Relaxed crystal structures

BaAg2S2 (P-3m1), relaxed in r2SCAN+rVV10:
{"group": "P-3m1", "cell": {"a": 4.354, "c": 7.202}, "sites": [["Ba", "1a", 0, 0, 0], ["Ag", "2d", "1/3", "2/3", 0.3754], ["S", "2d", "1/3", "2/3", 0.7439]]}

Cs2BaTe2 (P-3m1), relaxed in r2SCAN+rVV10:
{"group": "P-3m1", "cell": {"a": 5.477, "c": 9.47}, "sites": [["Ba", "1a", 0, 0, 0], ["Cs", "2d", "1/3", "2/3", 0.3756], ["Te", "2d", "1/3", "2/3", 0.8111]]}

BaAg2O2 (P-3m1), relaxed in r2SCAN+rVV10:
{"group": "P-3m1", "cell": {"a": 4.804, "c": 4.234}, "sites": [["Ba", "1a", 0, 0, 0], ["Ag", "2d", "1/3", "2/3", 0.3756], ["O", "2d", "1/3", "2/3", 0.865]]}

BaAg2O2 (P6/mmm), relaxed in r2SCAN+rVV10:
{"group": "P6/mmm", "cell": {"a": 4.969, "c": 4.079}, "sites": [["Ba", "1a", 0, 0, 0], ["Ag", "2d", "1/3", "2/3", 0.5], ["O", "2c", "1/3", "2/3", 0]]}

Tl2BaTe2 (P-3m1), relaxed in r2SCAN+rVV10:
{"group": "P-3m1", "cell": {"a": 4.769, "c": 10.18}, "sites": [["Ba", "1a", 0, 0, 0], ["Tl", "2d", "1/3", "2/3", 0.3762], ["Te", "2d", "1/3", "2/3", 0.794]]}

BaHg2I2 (P-3m1), relaxed in r2SCAN+rVV10:
{"group": "P-3m1", "cell": {"a": 5.05, "c": 10.27}, "sites": [["Ba", "1a", 0, 0, 0], ["Hg", "2d", "1/3", "2/3", 0.4437], ["I", "2d", "1/3", "2/3", 0.8229]]}

BaI2 (P-3m1), relaxed in r2SCAN+rVV10:
{"group": "P-3m1", "cell": {"a": 5.108, "c": 6.793}, "sites": [["Ba", "1a", 0, 0, 0], ["I", "2d", "1/3", "2/3", 0.7368]]}

Cs2BaO2 (P-3m1), relaxed in r2SCAN+rVV10:
{"group": "P-3m1", "cell": {"a": 3.982, "c": 9.853}, "sites": [["Ba", "1a", 0, 0, 0], ["Cs", "2d", "1/3", "2/3", 0.3187], ["O", "2d", "1/3", "2/3", 0.8433]]}

Rb2BaO2 (P-3m1), relaxed in r2SCAN+rVV10:
{"group": "P-3m1", "cell": {"a": 4.03, "c": 8.6}, "sites": [["Ba", "1a", 0, 0, 0], ["Rb", "2d", "1/3", "2/3", 0.3346], ["O", "2d", "1/3", "2/3", 0.8222]]}

BaGa2H2 (P-3m1), relaxed in r2SCAN+rVV10:
{"group": "P-3m1", "cell": {"a": 4.496, "c": 4.907}, "sites": [["Ba", "1a", 0, 0, 0], ["Ga", "2d", "1/3", "2/3", 0.4682], ["H", "2d", "1/3", "2/3", 0.1275]]}
